Relaxed structures from a DFT study of C at the coincidence interface of Cu(111) with N-terminated wurtzite AlN(000-1)

They can include metastable forms and reference structures, such as a clean host or a free molecule. Learned potentials proposed many of the starting structures, and made any amorphous part.

A periodic cell (Al36CCu88N36), relaxed in r2SCAN with the first 31 atoms held:
161
Lattice="8.849 2.1896 0 -6.3207 6.5687 0 0 0 24.7168" pbc="T T T"
N 1.268 1.197 20.802
N 4.221 1.946 20.802
N 7.165 2.668 20.793
N -0.849 3.388 20.788
N 2.096 4.128 20.802
N 5.052 4.867 20.788
N -2.939 5.585 20.788
N -0.002 6.317 20.793
N 2.95 7.044 20.793
Al 0.83 2.898 21.421
Al 3.788 3.657 21.421
Al -4.21 4.382 21.43
Al 6.73 4.368 21.43
Al -1.256 5.09 21.43
Al 1.677 5.837 21.444
Al -3.354 7.285 21.421
Al -0.411 8.023 21.444
Al 2.526 8.738 21.444
Cu -1.247 3.169 23.728
Cu 5.062 5.321 23.728
Cu -2.551 5.35 23.728
Cu -0.003 0.985 23.821
Cu 6.315 3.136 23.768
Cu 0.018 5.347 23.768
Cu 2.548 5.335 23.821
Cu -5.069 5.356 23.768
Cu -1.281 7.52 23.821
Cu 1.264 7.533 23.75
Cu 2.514 0.971 23.884
Cu 3.793 3.137 23.884
Cu 1.278 3.162 23.884
Cu -3.809 4.596 1.115
Cu -1.275 4.608 1.111
Cu 6.319 4.596 1.114
Cu -0.018 2.416 1.166
Cu 2.518 2.411 1.207
Cu 5.062 2.402 1.177
Cu 7.575 2.403 1.159
Cu 1.254 4.619 1.18
Cu 3.792 4.606 1.167
Cu -5.08 6.782 1.181
Cu -2.538 6.78 1.167
Cu -0.003 6.792 1.161
Cu 2.513 6.796 1.157
Cu -1.288 1.667 3.205
Cu 1.238 1.668 3.226
Cu 3.776 1.664 3.219
Cu 6.304 1.665 3.219
Cu -2.546 3.857 3.177
Cu -0.026 3.86 3.205
Cu 2.51 3.868 3.222
Cu 5.041 3.866 3.204
Cu -3.808 6.041 3.21
Cu -1.28 6.035 3.203
Cu 1.247 6.054 3.223
Cu 3.777 6.057 3.206
Cu 2.509 8.237 3.224
Cu -0.033 0.931 5.281
Cu 2.493 0.925 5.275
Cu -1.29 3.122 5.265
Cu 1.241 3.124 5.271
Cu 3.766 3.114 5.262
Cu 6.292 3.119 5.263
Cu -5.082 5.307 5.285
Cu -2.559 5.294 5.271
Cu -0.027 5.301 5.27
Cu 2.507 5.314 5.272
Cu 5.034 5.31 5.26
Cu -1.298 7.48 5.253
Cu 1.237 7.5 5.277
Cu 5.026 2.34 7.291
Cu -0.012 2.39 7.321
Cu 2.494 2.375 7.335
Cu 7.549 2.376 7.332
Cu 3.755 4.55 7.306
Cu -1.306 4.579 7.346
Cu 1.229 4.573 7.33
Cu 6.315 4.573 7.312
Cu -5.107 6.748 7.343
Cu 2.484 6.748 7.342
Cu -2.591 6.753 7.313
Cu -0.047 6.756 7.304
Cu -3.837 4.551 7.352
Cu 5.084 3.747 9.256
Cu -1.198 1.602 9.379
Cu 1.248 1.615 9.43
Cu 6.314 1.646 9.394
Cu 3.756 1.67 9.414
Cu 2.408 3.813 9.424
Cu -0.07 3.855 9.405
Cu -3.845 6.027 9.399
Cu 1.141 6.039 9.383
Cu 3.679 5.965 9.402
Cu -1.345 6.086 9.371
Cu 2.497 8.146 9.43
Cu -2.539 3.86 9.45
C 4.976 5.089 10.593
Cu 0.049 0.736 11.434
Cu 2.626 0.838 11.422
Cu -2.219 2.376 11.442
Cu 1.003 3.042 11.427
Cu 3.953 3.58 11.402
Cu -1.131 4.871 11.411
Cu 2.109 5.326 11.424
Cu -1.234 7.621 11.423
Cu -4.082 4.588 11.457
Cu 1.158 7.543 11.521
N -0.411 7.991 13.214
N 2.953 0.734 13.321
N -2.103 2.194 13.342
N 8.824 2.205 13.26
N 0.858 2.924 13.344
N 3.809 3.652 13.33
N -1.249 5.094 13.313
N 1.715 5.855 13.262
N -4.2 4.415 13.357
Al 7.137 2.675 13.848
Al 1.264 1.216 13.887
Al 4.227 1.946 13.866
Al -0.831 3.399 13.887
Al 2.125 4.139 13.886
Al 5.059 4.887 13.882
Al -2.92 5.608 13.881
Al 0.016 6.298 13.853
Al 2.963 7.081 13.857
N 1.266 1.21 15.793
N 4.226 1.943 15.778
N 7.157 2.666 15.766
N -0.835 3.4 15.8
N 2.115 4.14 15.793
N 5.058 4.871 15.794
N -2.932 5.602 15.796
N 0.014 6.321 15.768
N 2.95 7.065 15.774
Al 8.843 2.19 16.379
Al 0.851 2.918 16.383
Al 3.802 3.648 16.379
Al -4.209 4.389 16.369
Al 6.744 4.373 16.371
Al -1.251 5.106 16.378
Al 1.696 5.843 16.38
Al -3.363 7.299 16.381
Al -0.415 8.018 16.379
N 0.848 2.912 18.294
N 3.795 3.644 18.291
N -4.212 4.381 18.282
N 6.742 4.37 18.283
N -1.255 5.103 18.287
N 1.691 5.836 18.287
N -3.366 7.298 18.292
N -0.418 8.02 18.286
N 2.527 8.755 18.287
Al 1.267 1.208 18.887
Al 4.22 1.943 18.889
Al 7.163 2.67 18.884
Al -0.843 3.396 18.875
Al 2.108 4.133 18.887
Al 5.058 4.867 18.874
Al -2.941 5.59 18.875
Al 0.005 6.319 18.886
Al 2.953 7.053 18.883

A periodic cell (Al36CCu88N36), relaxed in r2SCAN with the first 31 atoms held:
161
Lattice="8.849 2.1896 0 -6.3207 6.5687 0 0 0 24.7168" pbc="T T T"
N 1.268 1.197 20.802
N 4.221 1.946 20.802
N 7.165 2.668 20.793
N -0.849 3.388 20.788
N 2.096 4.128 20.802
N 5.052 4.867 20.788
N -2.939 5.585 20.788
N -0.002 6.317 20.793
N 2.95 7.044 20.793
Al 0.83 2.898 21.421
Al 3.788 3.657 21.421
Al -4.21 4.382 21.43
Al 6.73 4.368 21.43
Al -1.256 5.09 21.43
Al 1.677 5.837 21.444
Al -3.354 7.285 21.421
Al -0.411 8.023 21.444
Al 2.526 8.738 21.444
Cu -1.247 3.169 23.728
Cu 5.062 5.321 23.728
Cu -2.551 5.35 23.728
Cu -0.003 0.985 23.821
Cu 6.315 3.136 23.768
Cu 0.018 5.347 23.768
Cu 2.548 5.335 23.821
Cu -5.069 5.356 23.768
Cu -1.281 7.52 23.821
Cu 1.264 7.533 23.75
Cu 2.514 0.971 23.884
Cu 3.793 3.137 23.884
Cu 1.278 3.162 23.884
Cu -3.788 4.596 1.113
Cu -1.253 4.608 1.112
Cu 6.34 4.598 1.112
Cu 0.004 2.416 1.167
Cu 2.541 2.413 1.209
Cu 5.083 2.403 1.178
Cu 7.596 2.402 1.152
Cu 1.278 4.617 1.183
Cu 3.813 4.606 1.169
Cu -5.058 6.785 1.176
Cu -2.517 6.781 1.162
Cu 0.02 6.791 1.153
Cu 2.536 6.796 1.159
Cu -1.252 1.664 3.199
Cu 1.28 1.673 3.227
Cu 3.819 1.667 3.219
Cu 6.349 1.665 3.212
Cu -2.507 3.857 3.174
Cu 0.015 3.858 3.203
Cu 2.553 3.868 3.232
Cu 5.082 3.865 3.207
Cu -3.766 6.045 3.201
Cu -1.238 6.043 3.196
Cu 1.29 6.052 3.219
Cu 3.819 6.057 3.21
Cu 2.552 8.243 3.213
Cu -1.236 3.109 5.25
Cu 0.031 0.935 5.271
Cu 2.555 0.933 5.27
Cu 1.297 3.132 5.281
Cu 3.829 3.112 5.273
Cu 6.349 3.113 5.27
Cu -5.018 5.318 5.27
Cu -2.499 5.301 5.253
Cu 0.033 5.306 5.254
Cu 2.565 5.316 5.285
Cu 5.091 5.307 5.269
Cu -1.231 7.495 5.256
Cu 1.311 7.507 5.26
Cu 0.056 2.386 7.32
Cu 2.567 2.381 7.34
Cu 5.106 2.374 7.34
Cu 7.643 2.386 7.322
Cu -1.225 4.542 7.285
Cu 3.826 4.54 7.32
Cu -3.761 4.557 7.332
Cu 6.369 4.56 7.324
Cu -5.016 6.757 7.345
Cu -2.5 6.763 7.289
Cu 0.072 6.782 7.271
Cu 2.578 6.763 7.326
Cu 1.293 4.584 7.353
Cu -1.113 6.013 9.204
Cu 1.299 1.636 9.419
Cu -1.169 1.65 9.378
Cu 3.87 1.703 9.418
Cu 6.45 1.697 9.408
Cu -2.492 3.802 9.412
Cu 0.021 3.834 9.425
Cu 2.535 3.825 9.428
Cu 5.144 3.858 9.405
Cu -3.776 5.961 9.423
Cu 1.301 6.042 9.403
Cu 3.784 5.963 9.356
Cu 2.596 8.177 9.425
C -2.314 6.601 10.524
Cu 0.007 0.836 11.432
Cu 1.133 3.057 11.437
Cu 3.908 3.403 11.432
Cu -4.014 4.262 11.412
Cu 6.569 4.52 11.402
Cu -1.48 5.046 11.399
Cu 2.392 5.329 11.431
Cu 2.608 0.884 11.491
Cu 1.371 7.487 11.523
Cu -1.078 7.714 11.481
N 8.796 2.202 13.238
N 1.698 5.863 13.222
N 0.831 2.93 13.337
N 3.781 3.642 13.342
N 6.716 4.377 13.308
N -1.286 5.095 13.313
N 4.63 6.571 13.317
N -0.445 8.001 13.278
N 2.899 0.736 13.397
Al -0.004 6.293 13.842
Al 2.956 7.079 13.843
Al 1.216 1.222 13.909
Al 4.186 1.941 13.91
Al 7.116 2.678 13.851
Al -0.867 3.397 13.86
Al 2.097 4.146 13.883
Al 5.039 4.87 13.877
Al -2.966 5.595 13.885
N 1.233 1.213 15.809
N 4.204 1.941 15.808
N 7.141 2.666 15.768
N -0.857 3.398 15.783
N 2.095 4.142 15.79
N 5.04 4.864 15.793
N -2.959 5.594 15.798
N -0.002 6.316 15.761
N 2.935 7.064 15.762
Al 2.93 0.725 16.383
Al 8.822 2.185 16.385
Al 0.825 2.923 16.384
Al 3.781 3.649 16.387
Al 6.727 4.372 16.372
Al -1.271 5.102 16.37
Al 1.68 5.844 16.378
Al 4.621 6.57 16.373
Al -0.431 8.014 16.378
N 0.836 2.914 18.294
N 3.783 3.645 18.295
N 6.732 4.37 18.283
N -1.266 5.102 18.282
N 1.681 5.836 18.285
N 4.625 6.568 18.283
N -3.379 7.294 18.294
N -0.427 8.018 18.286
N 2.515 8.752 18.29
Al 1.255 1.208 18.887
Al 4.21 1.94 18.886
Al 7.153 2.669 18.886
Al -0.853 3.397 18.877
Al 2.098 4.133 18.889
Al 5.049 4.865 18.876
Al -2.951 5.589 18.875
Al -0.005 6.317 18.884
Al 2.944 7.051 18.886

A periodic cell (Al36CCu88N36), relaxed in r2SCAN with the first 31 atoms held:
161
Lattice="8.849 2.1896 0 -6.3207 6.5687 0 0 0 24.7168" pbc="T T T"
N 1.268 1.197 20.802
N 4.221 1.946 20.802
N 7.165 2.668 20.793
N -0.849 3.388 20.788
N 2.096 4.128 20.802
N 5.052 4.867 20.788
N -2.939 5.585 20.788
N -0.002 6.317 20.793
N 2.95 7.044 20.793
Al 0.83 2.898 21.421
Al 3.788 3.657 21.421
Al -4.21 4.382 21.43
Al 6.73 4.368 21.43
Al -1.256 5.09 21.43
Al 1.677 5.837 21.444
Al -3.354 7.285 21.421
Al -0.411 8.023 21.444
Al 2.526 8.738 21.444
Cu -1.247 3.169 23.728
Cu 5.062 5.321 23.728
Cu -2.551 5.35 23.728
Cu -0.003 0.985 23.821
Cu 6.315 3.136 23.768
Cu 0.018 5.347 23.768
Cu 2.548 5.335 23.821
Cu -5.069 5.356 23.768
Cu -1.281 7.52 23.821
Cu 1.264 7.533 23.75
Cu 2.514 0.971 23.884
Cu 3.793 3.137 23.884
Cu 1.278 3.162 23.884
Cu -3.802 4.607 1.113
Cu -1.266 4.619 1.113
Cu 6.326 4.607 1.112
Cu -0.009 2.427 1.166
Cu 2.528 2.421 1.208
Cu 5.07 2.41 1.182
Cu 7.582 2.414 1.159
Cu 1.265 4.629 1.181
Cu 3.801 4.614 1.167
Cu -5.075 6.793 1.181
Cu -2.531 6.79 1.167
Cu 0.006 6.803 1.16
Cu 2.521 6.805 1.159
Cu -1.275 1.69 3.202
Cu 1.253 1.69 3.224
Cu 3.793 1.683 3.225
Cu 6.322 1.684 3.226
Cu -2.533 3.879 3.174
Cu -0.012 3.883 3.207
Cu 2.528 3.885 3.225
Cu 5.06 3.883 3.207
Cu -3.796 6.06 3.207
Cu -1.265 6.062 3.203
Cu 1.262 6.074 3.227
Cu 3.793 6.074 3.203
Cu 2.519 8.257 3.226
Cu -0.01 0.963 5.271
Cu 2.513 0.955 5.269
Cu 3.795 3.141 5.268
Cu 6.32 3.146 5.275
Cu -1.272 3.152 5.259
Cu 1.26 3.158 5.269
Cu -5.066 5.332 5.275
Cu -2.538 5.331 5.259
Cu -0.008 5.343 5.275
Cu 2.53 5.339 5.272
Cu 5.057 5.335 5.259
Cu -1.273 7.52 5.271
Cu 1.258 7.527 5.296
Cu 0.005 2.425 7.311
Cu 2.521 2.414 7.318
Cu 5.071 2.416 7.329
Cu 7.599 2.415 7.342
Cu -3.804 4.584 7.322
Cu -1.286 4.617 7.323
Cu 1.244 4.623 7.331
Cu 3.79 4.588 7.311
Cu 6.333 4.608 7.322
Cu -5.075 6.771 7.33
Cu -2.552 6.796 7.311
Cu -0.018 6.811 7.344
Cu 2.511 6.774 7.345
Cu 1.22 1.612 9.38
Cu -1.228 1.679 9.378
Cu 3.867 1.683 9.38
Cu 6.366 1.724 9.432
Cu -2.533 3.872 9.443
Cu -0.078 3.915 9.383
Cu 2.481 3.942 9.38
Cu 5.125 3.913 9.383
Cu -3.8 5.977 9.382
Cu 3.764 6.029 9.379
Cu -1.288 6.098 9.378
Cu 1.195 6.086 9.435
Cu 2.532 8.186 9.433
C 2.523 2.413 10.559
Cu 2.702 0.715 11.447
Cu -0.046 0.813 11.433
Cu 0.967 3.113 11.447
Cu 3.904 3.414 11.447
Cu -3.965 4.457 11.41
Cu 6.534 4.537 11.411
Cu -1.312 4.826 11.411
Cu 2.425 5.444 11.433
Cu -1.122 7.556 11.433
Cu 1.261 7.524 11.541
N 8.81 2.2 13.24
N 1.722 5.848 13.238
N -0.424 7.971 13.238
N -4.204 4.378 13.314
N 6.725 4.369 13.314
N -1.26 5.081 13.314
N 0.838 2.926 13.358
N 3.809 3.63 13.357
N -3.387 7.273 13.358
Al 7.122 2.664 13.843
Al 0.017 6.277 13.843
Al 2.969 7.077 13.843
Al 1.246 1.208 13.888
Al 4.217 1.917 13.887
Al -0.855 3.383 13.884
Al 2.118 4.136 13.887
Al 5.053 4.867 13.883
Al -2.937 5.578 13.884
N 1.255 1.204 15.793
N 4.218 1.928 15.792
N 7.149 2.657 15.762
N -0.848 3.387 15.797
N 2.109 4.132 15.792
N 5.052 4.861 15.796
N -2.943 5.584 15.797
N 0.012 6.306 15.762
N 2.949 7.058 15.762
Al 0.841 2.912 16.38
Al 3.795 3.637 16.38
Al 6.735 4.362 16.375
Al -1.257 5.095 16.376
Al 1.694 5.836 16.377
Al 4.633 6.565 16.376
Al -3.375 7.284 16.38
Al -0.419 8.004 16.377
Al 2.515 8.75 16.377
N 0.844 2.908 18.291
N 3.79 3.638 18.291
N 6.738 4.364 18.285
N -1.258 5.098 18.285
N 1.689 5.832 18.285
N 4.632 6.564 18.285
N -3.372 7.29 18.292
N -0.421 8.013 18.284
N 2.523 8.749 18.285
Al 1.262 1.203 18.886
Al 4.216 1.936 18.886
Al 7.159 2.664 18.885
Al -0.846 3.391 18.875
Al 2.105 4.128 18.886
Al 5.054 4.86 18.876
Al -2.945 5.585 18.876
Al 0.003 6.313 18.885
Al 2.95 7.049 18.885

A periodic cell (Al36CCu88N36), relaxed in r2SCAN with the first 31 atoms held:
161
Lattice="8.849 2.1896 0 -6.3207 6.5687 0 0 0 24.7168" pbc="T T T"
N 1.268 1.197 20.802
N 4.221 1.946 20.802
N 7.165 2.668 20.793
N -0.849 3.388 20.788
N 2.096 4.128 20.802
N 5.052 4.867 20.788
N -2.939 5.585 20.788
N -0.002 6.317 20.793
N 2.95 7.044 20.793
Al 0.83 2.898 21.421
Al 3.788 3.657 21.421
Al -4.21 4.382 21.43
Al 6.73 4.368 21.43
Al -1.256 5.09 21.43
Al 1.677 5.837 21.444
Al -3.354 7.285 21.421
Al -0.411 8.023 21.444
Al 2.526 8.738 21.444
Cu -1.247 3.169 23.728
Cu 5.062 5.321 23.728
Cu -2.551 5.35 23.728
Cu -0.003 0.985 23.821
Cu 6.315 3.136 23.768
Cu 0.018 5.347 23.768
Cu 2.548 5.335 23.821
Cu -5.069 5.356 23.768
Cu -1.281 7.52 23.821
Cu 1.264 7.533 23.75
Cu 2.514 0.971 23.884
Cu 3.793 3.137 23.884
Cu 1.278 3.162 23.884
Cu -3.789 4.62 1.118
Cu -1.255 4.633 1.116
Cu 6.338 4.621 1.113
Cu 0.001 2.439 1.166
Cu 2.538 2.435 1.208
Cu 5.08 2.425 1.178
Cu 7.594 2.426 1.158
Cu 1.275 4.642 1.178
Cu 3.811 4.63 1.165
Cu -5.062 6.806 1.187
Cu -2.521 6.803 1.169
Cu 0.015 6.816 1.157
Cu 2.532 6.82 1.161
Cu -1.252 1.714 3.202
Cu 1.276 1.716 3.228
Cu 3.813 1.71 3.222
Cu 6.34 1.711 3.217
Cu -2.508 3.906 3.179
Cu 0.014 3.904 3.204
Cu 2.546 3.915 3.225
Cu 5.08 3.91 3.2
Cu -3.773 6.087 3.219
Cu -1.245 6.085 3.208
Cu 1.278 6.098 3.22
Cu 3.813 6.103 3.207
Cu 2.542 8.282 3.23
Cu 0.028 1.002 5.277
Cu 2.55 0.996 5.277
Cu -1.23 3.188 5.26
Cu 1.299 3.192 5.279
Cu 3.823 3.184 5.259
Cu 6.35 3.184 5.26
Cu -5.033 5.375 5.291
Cu -2.508 5.364 5.285
Cu 0.021 5.37 5.271
Cu 2.55 5.388 5.269
Cu 5.089 5.376 5.254
Cu -1.244 7.556 5.269
Cu 1.282 7.565 5.278
Cu 0.066 2.474 7.329
Cu 2.578 2.463 7.342
Cu 5.103 2.459 7.303
Cu 7.643 2.468 7.319
Cu -1.238 4.654 7.343
Cu 1.285 4.664 7.334
Cu 3.8 4.654 7.286
Cu 6.388 4.662 7.298
Cu -5.015 6.836 7.344
Cu -2.512 6.846 7.332
Cu 0.023 6.844 7.327
Cu 2.537 6.847 7.344
Cu -3.775 4.621 7.353
Cu 5.088 4.047 9.257
Cu 1.351 1.703 9.425
Cu 6.476 1.737 9.388
Cu -1.127 1.761 9.375
Cu 3.868 1.756 9.443
Cu 2.488 3.938 9.403
Cu 0 3.957 9.426
Cu -3.742 6.063 9.403
Cu -1.245 6.13 9.374
Cu 1.253 6.125 9.427
Cu 3.758 6.09 9.393
Cu 2.622 8.273 9.427
Cu -2.49 3.931 9.46
C 5.306 2.701 10.562
Cu 2.693 0.797 11.427
Cu 0.085 0.913 11.436
Cu 1.125 3.13 11.42
Cu 6.366 4.148 11.4
Cu -3.964 4.532 11.403
Cu -1.318 4.869 11.408
Cu 2.328 5.366 11.442
Cu 3.766 3.365 11.459
Cu -1.013 7.572 11.478
Cu 1.472 7.579 11.549
N 2.474 8.74 13.216
N 0.828 2.892 13.319
N 6.708 4.34 13.286
N -1.266 5.07 13.304
N 1.708 5.835 13.258
N 4.641 6.556 13.301
N -3.395 7.272 13.336
N -0.446 7.954 13.325
N 3.767 3.619 13.367
Al -0.869 3.358 13.845
Al 2.967 7.053 13.849
Al 1.24 1.185 13.876
Al 4.191 1.909 13.909
Al 7.116 2.643 13.861
Al 2.086 4.116 13.894
Al 5.035 4.854 13.868
Al -2.945 5.575 13.868
Al 0.009 6.263 13.866
N 1.244 1.189 15.783
N 4.202 1.922 15.809
N 7.146 2.647 15.773
N -0.859 3.373 15.77
N 2.09 4.119 15.797
N 5.041 4.848 15.786
N -2.951 5.576 15.786
N 0.003 6.29 15.78
N 2.942 7.046 15.764
Al 0.825 2.897 16.376
Al 3.781 3.631 16.382
Al 6.726 4.353 16.37
Al -1.268 5.078 16.371
Al 1.685 5.824 16.383
Al 4.628 6.555 16.37
Al -3.386 7.273 16.383
Al -0.43 7.993 16.376
Al 2.509 8.737 16.383
N 0.836 2.9 18.289
N 3.784 3.635 18.293
N 6.732 4.359 18.281
N -1.265 5.088 18.282
N 1.685 5.826 18.289
N 4.629 6.558 18.281
N -3.378 7.283 18.293
N -0.426 8.007 18.286
N 2.519 8.742 18.287
Al 1.257 1.198 18.888
Al 4.211 1.932 18.885
Al 7.154 2.659 18.883
Al -0.852 3.385 18.877
Al 2.098 4.121 18.886
Al 5.049 4.856 18.876
Al -2.949 5.578 18.876
Al -0.003 6.307 18.883
Al 2.947 7.042 18.886

A periodic cell (Al36CCu87N36), relaxed in r2SCAN with the first 31 atoms held:
160
Lattice="8.849 2.1896 0 -6.3207 6.5687 0 0 0 24.7168" pbc="T T T"
N 1.268 1.197 20.802
N 4.221 1.946 20.802
N 7.165 2.668 20.793
N -0.849 3.388 20.788
N 2.096 4.128 20.802
N 5.052 4.867 20.788
N -2.939 5.585 20.788
N -0.002 6.317 20.793
N 2.95 7.044 20.793
Al 0.83 2.898 21.421
Al 3.788 3.657 21.421
Al -4.21 4.382 21.43
Al 6.73 4.368 21.43
Al -1.256 5.09 21.43
Al 1.677 5.837 21.444
Al -3.354 7.285 21.421
Al -0.411 8.023 21.444
Al 2.526 8.738 21.444
Cu -1.247 3.169 23.728
Cu 5.062 5.321 23.728
Cu -2.551 5.35 23.728
Cu -0.003 0.985 23.821
Cu 6.315 3.136 23.768
Cu 0.018 5.347 23.768
Cu 2.548 5.335 23.821
Cu -5.069 5.356 23.768
Cu -1.281 7.52 23.821
Cu 1.264 7.533 23.75
Cu 2.514 0.971 23.884
Cu 3.793 3.137 23.884
Cu 1.278 3.162 23.884
Cu -3.812 4.592 1.12
Cu -1.277 4.609 1.121
Cu 6.317 4.594 1.12
Cu -0.021 2.416 1.176
Cu 2.516 2.405 1.216
Cu 5.059 2.397 1.189
Cu 7.569 2.401 1.165
Cu 1.255 4.614 1.19
Cu 3.789 4.6 1.17
Cu -5.086 6.778 1.182
Cu -2.54 6.777 1.173
Cu -0.007 6.79 1.17
Cu 2.507 6.792 1.163
Cu -1.299 1.664 3.217
Cu 1.229 1.657 3.234
Cu 3.775 1.656 3.242
Cu 6.297 1.661 3.242
Cu -2.553 3.855 3.186
Cu -0.033 3.864 3.22
Cu 2.509 3.855 3.235
Cu 5.036 3.857 3.218
Cu -3.815 6.035 3.211
Cu -1.286 6.04 3.227
Cu 1.237 6.048 3.238
Cu 3.767 6.048 3.206
Cu 2.494 8.229 3.233
Cu -0.051 0.921 5.291
Cu 2.486 0.913 5.279
Cu -1.301 3.12 5.273
Cu 1.227 3.115 5.272
Cu 3.768 3.101 5.293
Cu 6.278 3.112 5.298
Cu -5.094 5.297 5.275
Cu -2.566 5.298 5.283
Cu -0.035 5.314 5.309
Cu 2.496 5.299 5.275
Cu 5.022 5.304 5.266
Cu -1.296 7.489 5.317
Cu 1.218 7.493 5.307
Cu -0.035 2.37 7.328
Cu 2.472 2.361 7.322
Cu -3.851 4.541 7.338
Cu 1.215 4.55 7.345
Cu 3.741 4.539 7.318
Cu -1.308 4.57 7.347
Cu 6.29 4.574 7.325
Cu -5.121 6.73 7.332
Cu -2.595 6.744 7.34
Cu 2.466 6.727 7.32
Cu 5.033 2.358 7.406
Cu 7.512 2.361 7.368
Cu -0.052 6.78 7.43
Cu -1.262 1.605 9.369
Cu 1.222 1.572 9.414
Cu 3.724 1.638 9.37
Cu -2.576 3.829 9.43
Cu -0.086 3.81 9.417
Cu 2.462 3.773 9.418
Cu 5.041 3.894 9.358
Cu 1.169 5.945 9.416
Cu -3.874 5.967 9.409
Cu -1.354 6.05 9.403
Cu 3.694 5.984 9.373
Cu 2.423 8.133 9.358
Cu 6.12 1.766 10.042
Cu 0.029 0.649 11.4
Cu 2.68 0.78 11.391
Cu 1.087 2.987 11.403
Cu 4.029 3.105 11.367
Cu -3.988 4.445 11.387
Cu 6.506 4.433 11.385
Cu -1.343 4.701 11.388
Cu 2.594 5.141 11.425
Cu 1.437 7.194 11.452
C 6.027 1.534 11.897
N 5.885 1.467 13.188
N 1.741 5.875 13.189
N -0.008 0.015 13.278
N 0.858 2.93 13.328
N 3.808 3.646 13.267
N -4.188 4.384 13.304
N 6.734 4.376 13.31
N -1.244 5.104 13.276
N -3.363 7.294 13.306
Al -0.837 3.4 13.848
Al 2.123 4.145 13.849
Al -2.923 5.596 13.844
Al 0.055 6.221 13.837
Al 2.996 7.083 13.845
Al 1.276 1.222 13.867
Al 4.124 1.97 13.899
Al 7.232 2.752 13.909
Al 5.058 4.873 13.854
N 0.02 6.335 15.725
N 1.272 1.216 15.783
N 4.232 1.944 15.772
N 7.16 2.667 15.775
N -0.836 3.401 15.773
N 2.119 4.149 15.762
N 5.057 4.865 15.775
N -2.932 5.599 15.77
N 2.959 7.064 15.76
Al -2.108 2.197 16.375
Al 0.851 2.924 16.368
Al 3.8 3.657 16.382
Al -4.202 4.384 16.362
Al -1.252 5.106 16.359
Al 1.705 5.848 16.372
Al -6.308 6.568 16.382
Al -3.365 7.29 16.379
Al -0.413 8.019 16.391
N 0.85 2.916 18.279
N 3.794 3.644 18.284
N -4.209 4.38 18.273
N 6.743 4.372 18.277
N -1.251 5.107 18.267
N 1.69 5.838 18.274
N -6.319 6.566 18.281
N -3.363 7.297 18.284
N -0.417 8.02 18.28
Al 1.269 1.212 18.89
Al 4.219 1.943 18.896
Al 7.167 2.672 18.891
Al -0.839 3.4 18.878
Al 2.107 4.134 18.891
Al 5.059 4.867 18.881
Al -2.938 5.59 18.879
Al 0.007 6.317 18.893
Al 2.956 7.053 18.887
